Relaxed point defects in SrNb2O4 (Pmmn)

Each is one defect in a periodic cell, named by the atoms that it adds and removes. Nearby atoms may have rearranged, and its site needn't be the most stable one. Unless it was free, the lattice is the bulk crystal's, which may come from another functional.

One interstitial Nb atom (Nb33O64Sr16, charge +2, atomic moments summing to 2.5 μB), loosely relaxed in r2SCAN:
113
Lattice="-5.8791 0 10.178 -5.8791 0 -10.178 0 -12.5471 0" pbc="T T T"
Nb -5.889 -9.44 -8.474
O -7.323 -8.104 -7.649
Nb -5.849 -3.105 -6.856
Sr -7.331 -0.046 -6.214
Sr -7.335 -6.212 -6.116
Nb -7.345 -9.389 -5.946
Nb -4.411 -9.446 -5.941
O -5.846 -4.463 -5.153
O -8.776 -10.714 -5.103
O -5.922 -10.736 -5.096
O -8.804 -8.052 -5.093
O -5.87 -8.072 -5.105
O -5.873 -1.796 -5.147
O -2.987 -10.782 -5.04
Nb -7.332 -3.142 -4.288
Nb -4.404 -3.137 -4.282
Sr -4.651 -12.497 -4.061
Sr -4.392 -6.33 -4.109
Nb -8.805 -9.386 -3.377
Nb -5.897 -9.393 -3.377
Nb -2.949 -9.411 -3.369
O -7.353 -10.706 -2.554
O -7.339 -4.432 -2.614
O -4.409 -4.44 -2.589
O -7.339 -1.828 -2.624
O -4.402 -1.836 -2.58
O -1.482 -10.769 -2.545
O -10.283 -10.705 -2.514
O -4.428 -10.705 -2.508
O -10.294 -8.093 -2.515
O -7.349 -8.093 -2.54
O -4.417 -8.106 -2.515
O -1.482 -8.115 -2.549
Nb -8.818 -3.137 -1.759
Nb -5.864 -3.137 -1.752
Nb -2.954 -3.146 -1.747
Sr -7.36 -6.211 -1.021
Sr -1.463 -6.224 -1.024
Sr -7.305 -0.05 -1.016
Nb -10.295 -9.391 -0.86
Sr -1.617 -0.062 -0.892
Nb -7.354 -9.405 -0.849
Nb -4.427 -9.403 -0.842
Nb -1.494 -9.402 -0.849
O -8.816 -10.744 -0.05
O -8.82 -1.792 -0.075
O -5.897 -10.746 0.006
O -2.964 -10.738 0.022
O -0.068 -10.722 -0.04
O -8.815 -8.084 0.021
O -5.909 -8.078 0.022
O -2.944 -8.064 -0.001
O -0.012 -8.078 0.01
O -8.824 -4.46 -0.025
O -5.879 -4.468 -0.032
O -2.954 -4.488 -0.04
O -5.861 -1.798 -0.039
O -2.974 -1.823 -0.021
Sr -10.423 -12.497 0.546
Nb -1.473 -3.159 0.804
Nb -10.276 -3.113 0.794
Nb -7.342 -3.113 0.809
Nb -4.413 -3.148 0.812
Sr -10.298 -6.325 1.019
Sr -4.419 -6.325 0.987
Sr -4.492 -12.497 1.078
Nb -8.811 -9.463 1.703
Nb -5.889 -9.433 1.724
Nb -2.938 -9.389 1.715
O -1.464 -1.846 2.449
O -1.484 -10.7 2.526
O -10.262 -4.39 2.498
O -7.338 -4.388 2.493
O -4.422 -4.435 2.515
O -1.436 -4.437 2.473
O -4.379 -1.849 2.516
O -10.196 -1.684 2.478
O -7.336 -1.734 2.519
O -10.231 -10.876 2.562
O -7.347 -10.836 2.585
O -4.391 -10.686 2.585
O -10.275 -8.173 2.561
O -7.366 -8.175 2.566
O -4.43 -8.103 2.579
Nb -8.568 -0.027 2.767
Nb -2.933 -3.152 3.329
Nb -8.813 -3.105 3.354
Nb -5.854 -3.098 3.357
Sr -7.334 -6.237 4.03
Nb -4.402 -9.396 4.245
Nb -7.346 -9.468 4.263
O -8.822 -4.472 5.038
O -5.861 -4.474 5.037
O -2.932 -4.477 5.045
O -2.913 -1.81 5.026
O -5.817 -10.754 5.129
O -8.807 -8.106 5.073
O -5.903 -8.087 5.09
O -8.815 -1.796 5.091
O -5.847 -1.805 5.092
Sr -7.296 -12.517 5.78
Nb -7.338 -3.168 5.902
Nb -4.392 -3.14 5.894
Sr -4.138 -12.496 6.082
Sr -4.413 -6.32 6.065
Nb -5.881 -9.403 6.809
O -7.345 -4.442 7.573
O -4.401 -4.438 7.593
O -7.351 -1.798 7.558
O -4.403 -1.826 7.595
Nb -5.866 -3.142 8.419
O -5.856 -4.472 10.137
O -5.91 -1.821 10.108

One interstitial Nb atom (Nb33O64Sr16, charge -2, atomic moments summing to 0.6 μB), loosely relaxed in r2SCAN:
113
Lattice="-5.8791 0 10.178 -5.8791 0 -10.178 0 -12.5471 0" pbc="T T T"
Nb -5.916 -9.335 -8.48
O -4.453 -4.466 -7.677
O -4.437 -1.867 -7.651
O -4.48 -10.587 -7.644
O -7.336 -8.038 -7.632
O -4.525 -7.981 -7.509
Nb -5.897 -3.157 -6.837
Sr -7.365 -6.225 -6.107
Sr -7.362 -0.036 -6.134
Nb -7.353 -9.39 -5.935
Nb -4.423 -9.375 -5.943
O -5.905 -10.759 -5.099
O -2.98 -10.74 -5.066
O -5.91 -8.057 -5.062
O -2.95 -8.068 -5.092
O -8.795 -8.049 -5.056
O -5.902 -4.498 -5.119
O -2.988 -4.525 -5.1
O -3.008 -1.878 -5.094
O -5.895 -1.806 -5.129
Nb -4.448 -3.169 -4.267
Nb -7.372 -3.146 -4.282
Sr -4.466 -12.487 -4.101
Sr -4.43 -6.348 -4.114
Nb -8.813 -9.415 -3.383
Nb -5.891 -9.411 -3.381
Nb -2.932 -9.405 -3.391
O -7.352 -8.1 -2.575
O -4.439 -4.462 -2.563
O -7.374 -4.433 -2.615
O -7.368 -1.843 -2.627
O -4.434 -1.838 -2.582
O -10.282 -10.729 -2.523
O -7.349 -10.711 -2.545
O -4.417 -10.716 -2.509
O -10.29 -8.108 -2.53
O -4.413 -8.099 -2.534
Nb -8.849 -3.131 -1.744
Nb -5.893 -3.14 -1.74
Nb -2.972 -3.142 -1.747
Sr -7.364 -6.206 -1.056
Sr -7.333 -0.07 -1.097
Sr -1.468 -6.219 -1.035
Sr -1.476 -0.032 -1.009
Nb -10.292 -9.392 -0.861
Nb -7.35 -9.366 -0.856
Nb -4.402 -9.373 -0.862
Nb -1.466 -9.383 -0.869
O -8.807 -7.976 -0.118
O -5.901 -7.973 -0.101
O -2.913 -8.005 -0.052
O -5.895 -10.739 0.042
O -2.921 -10.688 0
O -0.012 -10.717 -0.001
O -8.848 -4.47 -0.04
O -5.897 -4.474 -0.036
O -2.963 -4.483 -0.045
O -8.845 -1.791 -0.031
O -5.885 -1.806 -0.031
O -2.957 -1.808 -0.04
O -8.765 -10.744 0.076
Nb -10.308 -3.136 0.81
Nb -7.375 -3.145 0.837
Nb -4.43 -3.15 0.809
Nb -1.487 -3.145 0.809
Sr -10.291 -6.326 0.969
Sr -4.424 -6.314 0.955
Sr -10.317 -12.475 1.088
Sr -4.302 -12.484 1.125
Nb -2.899 -9.297 1.694
Nb -8.884 -9.204 1.694
Nb -5.827 -9.228 1.695
Nb -7.31 -11.35 1.793
O -1.484 -10.674 2.526
O -4.319 -10.514 2.513
O -7.356 -7.998 2.528
O -7.378 -4.491 2.485
O -4.428 -4.471 2.504
O -1.485 -4.459 2.468
O -4.393 -1.92 2.515
O -1.495 -1.842 2.479
O -7.426 -1.953 2.56
O -6.021 -12.388 2.674
O -4.308 -7.945 2.663
Nb -5.896 -3.177 3.349
Nb -2.964 -3.175 3.339
Nb -8.865 -3.199 3.357
Sr -7.355 -6.257 4.115
Nb -7.356 -9.45 4.161
Nb -4.402 -9.356 4.233
Sr -7.392 -0.102 4.488
O -2.966 -1.81 5.039
O -2.931 -10.753 5.069
O -5.867 -10.719 5.096
O -5.881 -8.057 5.092
O -5.877 -4.516 5.071
O -2.961 -4.499 5.062
O -5.876 -1.876 5.086
Nb -7.373 -3.187 5.915
Nb -4.422 -3.163 5.904
Sr -4.41 -12.484 6.008
Sr -4.411 -6.344 6.072
Nb -5.891 -9.406 6.783
O -7.35 -10.726 7.621
O -7.347 -8.088 7.605
O -7.366 -4.451 7.584
O -4.425 -4.451 7.612
O -7.373 -1.83 7.558
O -4.428 -1.827 7.584
Nb -5.886 -3.132 8.43
O -5.895 -8.024 10.133
O -5.884 -4.474 10.135
O -5.89 -1.79 10.145

One interstitial O atom (Nb32O65Sr16, charge -2), relaxed in r2SCAN:
113
Lattice="-5.8791 0 10.178 -5.8791 0 -10.178 0 -12.5471 0" pbc="T T T"
Nb -5.884 -9.405 -8.448
O -4.45 -1.778 -7.655
O -4.443 -10.753 -7.569
O -7.35 -10.702 -7.617
O -7.35 -8.097 -7.615
Nb -5.874 -3.121 -6.833
Sr -7.35 -6.208 -6.112
Sr -7.35 -0.041 -6.118
Nb -7.35 -9.394 -5.916
Nb -4.407 -9.429 -5.916
O -8.799 -10.75 -5.075
O -5.902 -10.751 -5.075
O -8.825 -8.052 -5.071
O -5.875 -8.052 -5.071
O -5.862 -4.477 -5.124
O -5.878 -1.779 -5.127
O -2.965 -1.754 -5.077
O -2.946 -10.785 -5.036
Nb -7.351 -3.125 -4.282
Nb -4.412 -3.125 -4.28
Sr -4.453 -12.489 -4.09
Sr -4.318 -6.323 -4.097
Nb -8.813 -9.414 -3.363
Nb -5.887 -9.414 -3.363
Nb -2.927 -9.408 -3.35
O -7.35 -10.744 -2.564
O -7.35 -4.382 -2.591
O -4.422 -4.427 -2.578
O -7.35 -1.783 -2.649
O -4.39 -1.81 -2.584
O -10.3 -10.728 -2.507
O -4.401 -10.728 -2.508
O -1.471 -10.707 -2.517
O -10.284 -8.112 -2.497
O -7.35 -8.14 -2.515
O -4.416 -8.112 -2.497
O -1.471 -8.087 -2.507
Nb -8.83 -3.079 -1.76
Nb -5.87 -3.079 -1.76
Nb -2.949 -3.137 -1.74
Sr -7.348 -6.221 -0.966
Sr -7.35 -0.055 -1.022
Sr -1.471 -0.048 -1.032
Sr -1.47 -6.22 -0.856
Nb -7.35 -9.477 -0.842
Nb -10.297 -9.446 -0.835
Nb -4.402 -9.446 -0.836
Nb -1.47 -9.399 -0.816
O -8.825 -4.342 -0.075
O -5.875 -4.341 -0.076
O -8.822 -10.82 -0.008
O -5.878 -10.82 -0.008
O -2.911 -10.761 0.02
O -0.031 -10.761 0.021
O -8.816 -8.212 -0.009
O -5.883 -8.212 -0.01
O -11.733 -8.08 0.034
O -2.967 -8.08 0.034
O -11.73 -4.449 -0.019
O -2.971 -4.45 -0.019
O -2.937 -1.774 -0.039
O -8.852 -1.725 -0.05
O -5.848 -1.725 -0.05
Nb -10.294 -3.09 0.808
Nb -4.407 -3.09 0.808
Nb -1.472 -3.125 0.818
Nb -7.35 -3.036 0.814
Sr -10.313 -12.485 0.992
Sr -4.388 -12.485 0.992
Sr -9.832 -6.303 1.102
Sr -4.864 -6.303 1.099
O -7.345 -6.265 1.326
Nb -8.809 -9.51 1.731
Nb -5.892 -9.51 1.73
Nb -2.937 -9.405 1.73
O -10.258 -4.38 2.52
O -4.445 -4.38 2.519
O -1.472 -4.424 2.485
O -4.373 -1.778 2.522
O -1.472 -1.819 2.484
O -7.351 -1.698 2.479
O -7.35 -10.825 2.58
O -4.379 -10.752 2.609
O -7.351 -8.332 2.617
O -10.248 -8.149 2.588
O -4.453 -8.148 2.588
O -7.352 -4.182 2.552
Nb -2.949 -3.121 3.345
Nb -8.835 -3.026 3.36
Nb -5.868 -3.026 3.359
Sr -7.347 -6.225 3.704
Sr -7.35 -0.057 4.166
Nb -7.35 -9.487 4.29
Nb -4.414 -9.429 4.262
O -8.817 -4.442 5.019
O -5.884 -4.442 5.018
O -5.876 -10.785 5.142
O -8.797 -8.099 5.087
O -5.903 -8.099 5.087
O -2.96 -4.477 5.054
O -5.857 -1.754 5.1
O -2.944 -1.78 5.051
Nb -7.351 -3.134 5.911
Nb -4.411 -3.125 5.898
Sr -4.37 -12.489 6.088
Sr -4.503 -6.323 6.081
Nb -5.893 -9.408 6.828
O -7.35 -4.459 7.598
O -4.399 -4.427 7.6
O -7.35 -1.84 7.578
O -4.431 -1.81 7.594
Nb -5.872 -3.137 8.438
O -5.885 -1.774 10.139

One interstitial O atom (Nb32O65Sr16, charge -1, atomic moments summing to 0.9 μB), loosely relaxed in r2SCAN:
113
Lattice="-5.8791 0 10.178 -5.8791 0 -10.178 0 -12.5471 0" pbc="T T T"
Nb -5.886 -9.403 -8.446
O -4.442 -1.792 -7.657
O -7.35 -10.7 -7.618
O -4.439 -10.743 -7.573
O -7.35 -8.095 -7.614
Nb -5.873 -3.126 -6.834
Sr -7.35 -6.21 -6.099
Sr -7.35 -0.041 -6.12
Nb -7.35 -9.395 -5.916
Nb -4.409 -9.421 -5.918
O -8.802 -10.745 -5.072
O -5.899 -10.745 -5.072
O -8.822 -8.053 -5.07
O -5.878 -8.053 -5.07
O -5.864 -4.474 -5.123
O -5.877 -1.785 -5.128
O -2.961 -1.767 -5.09
O -2.942 -10.772 -5.041
Nb -7.351 -3.124 -4.278
Nb -4.411 -3.127 -4.279
Sr -4.447 -12.489 -4.088
Sr -4.341 -6.321 -4.1
Nb -8.813 -9.409 -3.361
Nb -5.887 -9.409 -3.361
Nb -2.93 -9.405 -3.351
O -7.35 -10.731 -2.554
O -7.35 -4.395 -2.595
O -4.423 -4.432 -2.577
O -7.35 -1.793 -2.638
O -4.393 -1.818 -2.582
O -10.299 -10.717 -2.504
O -4.401 -10.718 -2.504
O -1.471 -10.702 -2.518
O -10.283 -8.105 -2.496
O -7.35 -8.127 -2.517
O -4.417 -8.105 -2.496
O -1.47 -8.087 -2.513
Nb -8.83 -3.093 -1.756
Nb -5.871 -3.093 -1.756
Nb -2.948 -3.141 -1.743
Sr -7.349 -6.216 -1.011
Sr -7.35 -0.051 -1.019
Sr -1.471 -0.048 -1.033
Sr -1.47 -6.216 -0.909
Nb -7.35 -9.456 -0.835
Nb -10.293 -9.43 -0.834
Nb -4.406 -9.43 -0.834
Nb -1.471 -9.395 -0.819
O -8.821 -4.378 -0.063
O -5.879 -4.378 -0.064
O -8.823 -10.799 -0.002
O -5.878 -10.799 -0.002
O -2.916 -10.75 0.018
O -0.026 -10.749 0.019
O -8.805 -8.168 0.007
O -5.894 -8.168 0.006
O -11.736 -8.064 0.035
O -2.964 -8.065 0.035
O -11.728 -4.466 -0.02
O -2.973 -4.466 -0.02
O -2.938 -1.786 -0.039
O -8.848 -1.741 -0.049
O -5.852 -1.74 -0.05
Nb -10.292 -3.103 0.809
Nb -7.351 -3.051 0.81
Nb -4.409 -3.102 0.809
Nb -1.472 -3.133 0.819
Sr -10.311 -12.487 0.992
Sr -4.39 -12.487 0.992
Sr -10.031 -6.315 1.043
Sr -4.668 -6.315 1.043
O -7.345 -6.256 1.413
Nb -8.811 -9.489 1.732
Nb -5.889 -9.489 1.732
Nb -2.935 -9.403 1.731
O -10.261 -4.397 2.516
O -4.441 -4.397 2.515
O -1.472 -4.43 2.487
O -7.351 -4.236 2.539
O -4.38 -1.792 2.521
O -1.472 -1.827 2.484
O -7.351 -1.729 2.48
O -7.35 -10.8 2.576
O -4.383 -10.742 2.604
O -7.351 -8.285 2.595
O -10.257 -8.134 2.588
O -4.444 -8.134 2.587
Nb -2.949 -3.126 3.344
Nb -8.834 -3.053 3.352
Nb -5.867 -3.053 3.352
Sr -7.349 -6.223 3.84
Sr -7.35 -0.055 4.149
Nb -7.35 -9.465 4.282
Nb -4.412 -9.421 4.26
O -8.818 -4.452 5.025
O -5.883 -4.452 5.025
O -2.945 -1.785 5.05
O -5.879 -10.771 5.137
O -8.796 -8.089 5.089
O -5.903 -8.089 5.089
O -2.958 -4.474 5.055
O -5.859 -1.767 5.088
Nb -7.351 -3.136 5.91
Nb -4.411 -3.128 5.899
Sr -4.375 -12.489 6.091
Sr -4.48 -6.321 6.078
Nb -5.891 -9.404 6.827
O -7.35 -4.46 7.587
O -4.398 -4.432 7.601
O -7.35 -1.844 7.578
O -4.428 -1.819 7.596
Nb -5.873 -3.142 8.435
O -5.884 -1.786 10.139

Sr in place of one Nb atom (Nb31O64Sr17, charge +1), loosely relaxed in r2SCAN:
112
Lattice="-5.8791 0 10.178 -5.8791 0 -10.178 0 -12.5471 0" pbc="T T T"
Nb -5.868 -9.414 -8.586
O -7.273 -10.669 -7.553
O -7.273 -8.161 -7.553
Nb -5.867 -3.142 -6.836
Sr -7.354 -6.21 -6.086
Sr -7.354 -0.073 -6.087
Sr -4.438 -9.417 -5.937
Nb -7.434 -9.415 -5.79
O -5.866 -4.48 -5.123
O -5.866 -1.804 -5.124
O -6.075 -10.798 -4.902
O -6.074 -8.035 -4.904
Nb -7.345 -3.142 -4.272
Nb -4.409 -3.142 -4.278
Sr -4.411 -12.489 -4.067
Sr -4.411 -6.341 -4.067
Nb -8.84 -9.415 -3.32
Nb -5.959 -9.416 -3.268
Nb -2.862 -9.416 -3.292
O -7.344 -4.444 -2.607
O -4.409 -4.446 -2.574
O -7.344 -1.84 -2.607
O -4.408 -1.838 -2.575
O -10.291 -10.737 -2.486
O -7.384 -10.708 -2.464
O -4.415 -10.702 -2.469
O -1.44 -10.71 -2.473
O -10.292 -8.094 -2.486
O -7.384 -8.122 -2.464
O -4.414 -8.128 -2.47
O -1.44 -8.12 -2.473
Nb -8.822 -3.142 -1.746
Nb -5.866 -3.142 -1.744
Nb -2.95 -3.142 -1.745
Sr -7.321 -6.203 -1.008
Sr -1.495 -6.201 -1.012
Sr -7.322 -0.08 -1.008
Sr -1.494 -0.082 -1.012
Nb -10.284 -9.415 -0.857
Nb -7.344 -9.415 -0.797
Nb -4.403 -9.415 -0.804
Nb -1.479 -9.415 -0.804
O -8.797 -10.76 -0.016
O -0.018 -10.757 -0.024
O -8.797 -8.07 -0.017
O -0.017 -8.073 -0.023
O -8.817 -4.476 -0.04
O -5.861 -4.48 -0.029
O -2.955 -4.48 -0.029
O -8.817 -1.809 -0.04
O -5.861 -1.803 -0.029
O -2.955 -1.803 -0.029
O -2.927 -10.751 0.063
O -5.879 -10.748 0.058
O -5.879 -8.082 0.058
O -2.927 -8.079 0.064
Nb -10.287 -3.142 0.809
Nb -7.343 -3.142 0.819
Nb -4.408 -3.142 0.818
Nb -1.474 -3.142 0.82
Sr -10.283 -6.284 0.918
Sr -10.283 -0.001 0.919
Sr -4.409 -12.509 1.023
Sr -4.409 -6.322 1.023
Nb -8.8 -9.416 1.626
Nb -5.895 -9.416 1.771
Nb -2.9 -9.415 1.777
O -10.288 -10.724 2.356
O -10.287 -8.108 2.359
O -10.287 -4.444 2.504
O -7.347 -4.442 2.484
O -4.408 -4.441 2.522
O -1.47 -4.443 2.483
O -10.288 -1.84 2.504
O -7.348 -1.842 2.484
O -4.409 -1.842 2.522
O -1.47 -1.842 2.484
O -7.387 -10.689 2.596
O -4.396 -10.714 2.607
O -7.385 -8.144 2.597
O -4.396 -8.116 2.608
Nb -8.829 -3.142 3.341
Nb -5.871 -3.142 3.348
Nb -2.946 -3.142 3.349
Sr -7.347 -6.217 4.086
Sr -7.346 -0.068 4.088
Nb -4.415 -9.415 4.274
Nb -7.291 -9.416 4.351
O -5.851 -10.754 5.139
O -2.981 -10.753 5.146
O -5.851 -8.077 5.139
O -2.98 -8.077 5.146
O -8.832 -4.48 5.054
O -5.869 -4.48 5.059
O -2.95 -4.479 5.061
O -8.832 -1.805 5.054
O -5.869 -1.805 5.06
O -2.951 -1.805 5.061
O -8.641 -10.786 5.261
O -8.642 -8.046 5.26
Nb -7.353 -3.142 5.905
Nb -4.409 -3.142 5.905
Sr -4.415 -12.525 6.108
Sr -4.416 -6.306 6.108
Nb -5.868 -9.416 6.849
O -7.351 -4.443 7.57
O -4.409 -4.44 7.611
O -7.351 -1.841 7.57
O -4.409 -1.844 7.61
Nb -5.873 -3.142 8.432
O -5.878 -4.477 10.137
O -5.878 -1.808 10.137

Sr in place of one Nb atom (Nb31O64Sr17, charge -1, atomic moments summing to 1.6 μB), loosely relaxed in r2SCAN:
112
Lattice="-5.8791 0 10.178 -5.8791 0 -10.178 0 -12.5471 0" pbc="T T T"
Nb -5.965 -9.411 -8.387
O -4.627 -10.783 -7.487
O -4.627 -8.04 -7.487
Nb -5.861 -3.138 -6.833
Sr -7.315 -6.23 -6.113
Sr -7.315 -0.045 -6.113
Nb -7.373 -9.411 -5.893
Nb -4.443 -9.411 -5.876
O -8.81 -10.774 -5.069
O -8.809 -8.049 -5.069
O -5.861 -4.477 -5.12
O -5.86 -1.799 -5.12
O -5.922 -10.766 -5.032
O -2.932 -10.754 -5.04
O -5.921 -8.056 -5.032
O -2.932 -8.068 -5.039
Nb -7.342 -3.138 -4.274
Nb -4.405 -3.138 -4.271
Sr -4.411 -12.481 -4.093
Sr -4.411 -6.342 -4.093
Nb -8.815 -9.411 -3.388
Nb -5.893 -9.411 -3.367
Nb -2.938 -9.411 -3.348
O -7.345 -10.724 -2.573
O -7.345 -8.099 -2.573
O -7.344 -4.436 -2.608
O -4.405 -4.443 -2.571
O -7.344 -1.839 -2.607
O -4.405 -1.832 -2.571
O -4.417 -10.718 -2.487
O -1.481 -10.717 -2.513
O -4.417 -8.105 -2.487
O -1.48 -8.106 -2.513
Nb -8.822 -3.138 -1.741
Nb -5.866 -3.138 -1.74
Nb -2.945 -3.138 -1.738
Sr -7.346 -6.228 -1.032
Sr -1.47 -6.226 -1.003
Sr -7.346 -0.048 -1.032
Sr -1.47 -0.049 -1.003
Nb -10.305 -9.411 -0.917
Nb -7.363 -9.411 -0.91
Nb -4.421 -9.411 -0.827
Nb -1.479 -9.411 -0.818
O -8.843 -10.829 -0.207
O -8.843 -7.994 -0.207
O -2.942 -10.758 0.015
O -5.91 -10.735 0.021
O -0.016 -10.737 0.026
O -5.91 -8.087 0.021
O -2.942 -8.064 0.015
O -0.016 -8.086 0.026
O -8.82 -4.475 -0.029
O -5.866 -4.476 -0.028
O -2.948 -4.481 -0.026
O -8.82 -1.801 -0.029
O -5.865 -1.799 -0.028
O -2.948 -1.794 -0.026
Nb -10.28 -3.138 0.815
Nb -7.344 -3.138 0.824
Nb -4.405 -3.138 0.817
Nb -1.464 -3.138 0.818
Sr -10.284 -12.463 1.009
Sr -4.441 -12.482 1.015
Sr -10.284 -6.36 1.009
Sr -4.441 -6.34 1.015
Sr -8.813 -9.411 1.722
Nb -2.939 -9.411 1.728
Nb -5.824 -9.411 1.792
O -10.28 -4.44 2.513
O -7.344 -4.44 2.496
O -4.404 -4.441 2.518
O -1.462 -4.439 2.484
O -10.28 -1.835 2.513
O -7.343 -1.835 2.496
O -4.404 -1.834 2.518
O -1.462 -1.836 2.484
O -4.36 -10.719 2.611
O -1.53 -10.716 2.575
O -4.36 -8.103 2.611
O -1.529 -8.107 2.575
O -7.137 -10.763 2.657
O -7.137 -8.059 2.657
Nb -2.941 -3.138 3.345
Nb -8.822 -3.138 3.351
Nb -5.866 -3.138 3.351
Sr -7.347 -6.231 4.111
Sr -7.346 -0.045 4.111
Nb -7.323 -9.411 4.309
Nb -4.396 -9.411 4.279
O -5.87 -10.77 5.142
O -5.869 -8.053 5.142
O -8.829 -4.473 5.067
O -5.862 -4.475 5.064
O -2.938 -4.479 5.054
O -8.828 -1.802 5.067
O -5.862 -1.8 5.064
O -2.937 -1.797 5.054
Nb -7.345 -3.138 5.914
Nb -4.401 -3.138 5.903
Sr -4.392 -12.499 6.08
Sr -4.392 -6.324 6.08
Nb -5.903 -9.411 6.807
O -4.435 -10.712 7.634
O -4.434 -8.111 7.634
O -7.344 -4.441 7.581
O -4.403 -4.441 7.605
O -7.344 -1.834 7.581
O -4.403 -1.835 7.605
Nb -5.863 -3.138 8.439
O -5.863 -4.481 10.149
O -5.862 -1.794 10.149

Sr in place of one Nb atom (Nb31O64Sr17, charge -3), loosely relaxed in r2SCAN:
112
Lattice="-5.8791 0 10.178 -5.8791 0 -10.178 0 -12.5471 0" pbc="T T T"
Nb -5.9 -9.416 -8.471
Nb -5.868 -3.142 -6.835
Sr -7.345 -6.268 -6.085
Sr -7.344 -0.016 -6.084
Nb -7.391 -9.415 -5.883
Sr -4.41 -9.415 -5.887
O -5.868 -4.474 -5.124
O -5.868 -1.81 -5.124
O -6.061 -10.863 -4.922
O -6.062 -7.967 -4.923
Nb -7.345 -3.142 -4.273
Nb -4.409 -3.142 -4.279
Sr -4.409 -12.426 -4.08
Sr -4.408 -6.404 -4.082
Nb -8.821 -9.416 -3.335
Nb -5.913 -9.415 -3.29
Nb -2.905 -9.415 -3.291
O -7.346 -4.444 -2.6
O -4.409 -4.447 -2.578
O -7.346 -1.84 -2.6
O -4.409 -1.837 -2.578
O -10.289 -10.738 -2.48
O -7.388 -10.737 -2.481
O -10.288 -8.095 -2.48
O -7.389 -8.094 -2.481
O -4.409 -10.733 -2.422
O -4.408 -8.096 -2.422
Nb -8.823 -3.142 -1.744
Nb -5.866 -3.142 -1.744
Nb -2.951 -3.142 -1.744
Sr -7.328 -6.246 -1.005
Sr -1.489 -6.246 -1.006
Sr -7.328 -0.038 -1.005
Sr -1.489 -0.038 -1.005
Nb -10.288 -9.416 -0.828
Nb -7.362 -9.416 -0.809
Nb -4.409 -9.416 -0.802
Nb -1.456 -9.416 -0.808
O -8.799 -10.788 -0.011
O -5.89 -10.771 0.042
O -2.928 -10.772 0.042
O -0.019 -10.788 -0.01
O -5.89 -8.06 0.043
O -2.927 -8.06 0.042
O -8.799 -8.044 -0.011
O -0.018 -8.045 -0.011
O -8.817 -4.475 -0.038
O -5.862 -4.482 -0.027
O -2.955 -4.482 -0.027
O -8.816 -1.809 -0.038
O -5.862 -1.802 -0.027
O -2.955 -1.802 -0.027
Nb -10.288 -3.142 0.809
Nb -7.344 -3.142 0.819
Nb -4.409 -3.142 0.818
Nb -1.473 -3.142 0.819
Sr -10.288 -12.49 0.929
Sr -10.288 -6.342 0.93
Sr -4.409 -12.468 1.025
Sr -4.409 -6.363 1.025
Nb -8.796 -9.415 1.706
Nb -5.889 -9.415 1.751
Nb -2.93 -9.416 1.751
O -10.287 -10.772 2.411
O -10.287 -8.06 2.411
O -10.288 -4.443 2.503
O -7.347 -4.442 2.489
O -4.409 -4.445 2.519
O -1.471 -4.442 2.488
O -10.288 -1.84 2.502
O -7.347 -1.841 2.489
O -4.408 -1.838 2.519
O -1.47 -1.841 2.488
O -7.325 -10.722 2.564
O -4.409 -10.727 2.616
O -1.492 -10.722 2.565
O -7.325 -8.109 2.564
O -4.409 -8.104 2.617
O -1.491 -8.11 2.565
Nb -8.829 -3.142 3.343
Nb -5.872 -3.142 3.351
Nb -2.945 -3.142 3.35
Sr -7.351 -6.268 4.093
Sr -7.352 -0.016 4.094
Nb -7.305 -9.415 4.294
Nb -4.409 -9.416 4.287
O -5.851 -10.782 5.134
O -2.967 -10.78 5.135
O -2.968 -8.051 5.135
O -5.85 -8.05 5.135
O -8.828 -4.473 5.054
O -5.87 -4.479 5.061
O -2.948 -4.479 5.061
O -8.828 -1.811 5.054
O -5.869 -1.805 5.061
O -2.947 -1.805 5.061
O -8.636 -10.864 5.255
O -8.635 -7.967 5.254
Nb -7.352 -3.142 5.905
Nb -4.409 -3.142 5.904
Sr -4.409 -12.48 6.107
Sr -4.409 -6.351 6.109
Nb -5.877 -9.416 6.843
O -7.35 -4.444 7.577
O -4.409 -4.443 7.609
O -7.35 -1.84 7.577
O -4.408 -1.841 7.609
O -7.309 -10.737 7.697
O -7.308 -8.095 7.697
Nb -5.874 -3.142 8.434
O -5.88 -4.475 10.14
O -5.88 -1.809 10.14
